Relaxed crystal structures

LuMn2 (Cmcm), relaxed in r2SCAN:
{"group": "Cmcm", "cell": {"a": 5.55, "b": 9.284, "c": 8.787}, "sites": [["Lu", "8f", 0, 0.333, 0.0665], ["Mn", "4a", 0, 0, 0], ["Mn", "4c", 0, 0.8267, 0.25], ["Mn", "8g", 0.2406, 0.0934, 0.25]]}

ScMn2 (P63/mmc), relaxed in r2SCAN:
{"group": "P6_3/mmc", "cell": {"a": 5.285, "c": 8.436}, "sites": [["Sc", "4f", "1/3", "2/3", 0.0637], ["Mn", "2a", 0, 0, 0], ["Mn", "6h", 0.8282, 0.6564, 0.25]]}

ScMn2 (P63/mmc), relaxed in PBE:
{"group": "P6_3/mmc", "cell": {"a": 4.872, "c": 8.178}, "sites": [["Sc", "4f", "1/3", "2/3", 0.0642], ["Mn", "2a", 0, 0, 0], ["Mn", "6h", 0.829, 0.658, 0.25]]}

Ca2Mn2NiAs3 (P63/mmc), relaxed in r2SCAN:
{"group": "P6_3/mmc", "cell": {"a": 4.103, "c": 22.447}, "sites": [["Ca", "4e", 0, 0, 0.1614], ["Mn", "4f", "1/3", "2/3", 0.0367], ["As", "4f", "1/3", "2/3", 0.9242], ["As", "2c", "1/3", "2/3", 0.25], ["Ni", "2d", "1/3", "2/3", 0.75]]}

Ca2Mn2CuAs3 (P63/mmc), relaxed in r2SCAN:
{"group": "P6_3/mmc", "cell": {"a": 4.193, "c": 21.922}, "sites": [["Ca", "4e", 0, 0, 0.1599], ["Mn", "4f", "1/3", "2/3", 0.0378], ["As", "4f", "1/3", "2/3", 0.9228], ["As", "2c", "1/3", "2/3", 0.25], ["Cu", "2d", "1/3", "2/3", 0.75]]}

Ca2Mn2PdAs3 (P63/mmc), relaxed in r2SCAN:
{"group": "P6_3/mmc", "cell": {"a": 4.221, "c": 22.331}, "sites": [["Ca", "4e", 0, 0, 0.1601], ["Mn", "4f", "1/3", "2/3", 0.0383], ["As", "4f", "1/3", "2/3", 0.9252], ["As", "2c", "1/3", "2/3", 0.25], ["Pd", "2d", "1/3", "2/3", 0.75]]}

Mg2Mn2NiAs3 (P63/mmc), relaxed in r2SCAN:
{"group": "P6_3/mmc", "cell": {"a": 4.006, "c": 20.786}, "sites": [["Mg", "4e", 0, 0, 0.1657], ["Mn", "4f", "1/3", "2/3", 0.0385], ["As", "4f", "1/3", "2/3", 0.9155], ["As", "2c", "1/3", "2/3", 0.25], ["Ni", "2d", "1/3", "2/3", 0.75]]}

Ca2Mn2CoAs3 (Cmcm), relaxed in r2SCAN:
{"group": "Cmcm", "cell": {"a": 4.19, "b": 7.232, "c": 22.197}, "sites": [["Ca", "8f", 0, 0.0037, 0.1586], ["Mn", "8f", 0, 0.3272, 0.5392], ["Co", "4c", 0, 0.3543, 0.25], ["As", "4c", 0, 0.681, 0.25], ["As", "8f", 0, 0.3368, 0.0768]]}

Sr2Mn2NiAs3 (P63/mmc), relaxed in r2SCAN:
{"group": "P6_3/mmc", "cell": {"a": 4.182, "c": 23.65}, "sites": [["Sr", "4e", 0, 0, 0.1592], ["Mn", "4f", "1/3", "2/3", 0.0356], ["As", "4f", "1/3", "2/3", 0.9291], ["As", "2c", "1/3", "2/3", 0.25], ["Ni", "2d", "1/3", "2/3", 0.75]]}
